Relaxed structures: GaAs/In0.125Al0.3125Ga0.5625As0.5P0.4375Sb0.0625 on GaAs(001)

Each layer is strained to the substrate's lattice, and an alloy is one quasirandom cell.

A superlattice of the two layers (Al9As36Ga37In2P11Sb), relaxed in r2SCAN:
96
Lattice="7.9917 0 0 0 7.9917 0 0 0 33.8638" pbc="T T T"
Ga 0.004 3.996 0.638
Ga 3.99 4.03 0.652
Ga 4.005 7.952 0.678
Ga 7.984 7.989 0.652
As 1.994 4 2.072
As 5.997 4 2.065
As 1.992 7.984 2.075
As 6 7.985 2.091
Ga 1.999 1.997 3.486
Ga 5.993 2.001 3.49
Ga 1.99 5.992 3.499
Ga 6.002 5.987 3.503
As 0.001 1.999 4.911
As 3.995 1.999 4.911
As 0.001 5.99 4.928
As 3.995 5.991 4.912
Ga 0 0.003 6.338
Ga 3.996 0 6.333
Ga 0.001 3.991 6.341
Ga 3.995 3.995 6.335
As 1.999 0.001 7.757
As 5.992 0.001 7.756
As 1.999 3.994 7.757
As 5.992 3.994 7.757
Ga 1.999 1.999 9.177
Ga 5.992 1.997 9.177
Ga 1.998 5.992 9.176
Ga 5.992 5.993 9.175
As -0.001 1.999 10.596
As 3.996 2 10.598
As -0.001 5.993 10.595
As 3.995 5.992 10.598
Ga 0.002 0 12.014
Ga 3.993 0.001 12.014
Ga 3.998 3.995 12.024
Ga 7.989 3.996 12.018
As 1.998 0.002 13.439
As 5.992 0.002 13.427
As 1.994 3.995 13.438
As 5.996 3.996 13.449
Ga 1.993 2 14.863
Ga 5.997 1.986 14.861
Ga 1.997 5.994 14.858
Ga 5.992 6.008 14.858
As 3.996 1.995 16.275
As 7.989 1.991 16.293
As 3.995 5.998 16.277
As 7.99 6.003 16.278
Ga 3.955 0.003 17.701
Ga 4.01 3.995 17.691
Al 7.971 4.005 17.688
Ga 0.034 7.984 17.726
P 2.012 0.002 19.071
As 1.992 3.994 19.065
As 5.973 7.988 19.113
As 5.996 4.005 19.152
Al 1.984 1.961 20.437
Ga 2.016 6.031 20.43
Al 6.015 1.979 20.545
Al 5.971 6.019 20.569
P 0.048 1.918 21.8
P 0.058 6.079 21.767
As 3.952 2.013 21.913
P 3.927 5.993 21.865
Ga 3.84 7.929 23.247
Al 0.172 7.978 23.164
In 0.063 4.015 23.257
Ga 3.91 4.074 23.312
Sb 6.018 7.899 24.623
As 5.907 4.111 24.723
P 1.98 7.974 24.713
P 2.07 4.007 24.803
Ga 2.02 1.979 26.087
Ga 1.975 6.003 26.126
In 5.977 2.058 26.265
Ga 6.034 5.954 26.295
P 0.053 5.98 27.573
As 3.957 5.998 27.615
As 0.15 1.999 27.665
As 3.852 1.978 27.706
Al 0.054 4.063 28.984
Ga 0.075 7.914 28.995
Ga 3.934 4.012 29.053
Ga 3.921 7.958 29.09
As 6.014 4.012 30.379
As 6.021 7.97 30.391
As 1.968 4.028 30.489
P 1.969 7.952 30.456
Al 1.938 1.943 31.792
Al 6.055 1.996 31.783
Al 6 5.991 31.841
Ga 1.991 6.042 31.874
As 3.999 1.981 33.136
P 7.99 1.987 33.17
P 4.003 6.004 33.174
P 7.984 6.001 33.185
